Relaxed surfaces of Ti3VC4 (Cmmm)

Miller indices refer to the conventional cell with roughly a = 6.0 Å, b = 8.5 Å, c = 3.0 Å. A slab's termination, or an adsorbate's site, needn't be the most stable one. Unless it was free, the lattice is the bulk crystal's, which may come from another functional.

A (201) slab (20 C, 15 Ti and 5 V atoms), relaxed in PBEsol:
40
Lattice="6.0023 0 0 0.009 6.0023 0 0 0 23.249" pbc="T T F"
C 5.976 3.026 7.343
C 3.035 5.971 7.343
C 5.981 5.972 7.343
Ti 4.5 1.5 7.447
C 3.03 3.026 7.371
Ti 1.506 4.498 7.447
Ti 1.503 1.5 7.459
V 4.503 4.497 7.554
Ti 0.01 0.01 9.542
Ti 2.995 0.007 9.533
C 1.522 1.519 9.508
C 4.483 1.519 9.489
Ti 0.011 2.995 9.533
V 2.991 2.986 9.549
C 1.526 4.481 9.489
C 4.491 4.485 9.465
C 2.986 0.02 11.624
V 1.505 1.503 11.624
Ti 4.506 1.503 11.624
C 0.024 2.986 11.624
C 2.991 2.986 11.592
Ti 1.51 4.504 11.624
Ti 4.511 4.504 11.624
C 0.02 0.02 11.657
V 0.02 0.02 13.7
Ti 2.999 0.011 13.716
C 1.489 1.487 13.741
Ti 0.015 2.999 13.716
Ti 3.001 2.996 13.707
C 4.529 1.486 13.76
C 1.493 4.527 13.76
C 4.53 4.524 13.784
V 4.518 4.512 15.695
Ti 1.508 1.506 15.79
Ti 4.513 1.506 15.802
Ti 1.513 4.511 15.802
C 3.041 3.037 15.906
C 5.987 3.037 15.906
C 3.046 5.982 15.906
C 5.992 5.983 15.878

A (010) slab (12 C, 9 Ti and 3 V atoms), relaxed in PBEsol with the first 8 atoms held:
24
Lattice="3.001 0 0 0 6.0116 0 0 0 25.3311" pbc="T T F"
C 0 0 11.648
Ti 1.5 1.503 11.62
C 0 3.006 11.591
Ti 1.5 4.509 11.62
V 0 0 13.74
C 1.5 1.465 13.74
Ti 0 3.006 13.74
C 1.5 4.547 13.74
C 0 0 7.337
C 0 3.006 7.379
Ti 1.5 1.505 7.45
Ti 1.5 4.507 7.45
Ti 0 0 9.53
C 1.5 1.542 9.491
V 0 3.006 9.536
C 1.5 4.47 9.491
Ti 1.5 1.484 15.824
Ti 1.5 4.528 15.824
C 0 0 15.865
C 0 3.006 15.908
V 0 3.006 17.819
Ti 0 0 17.919
C 1.5 1.555 18.021
C 1.5 4.457 18.021
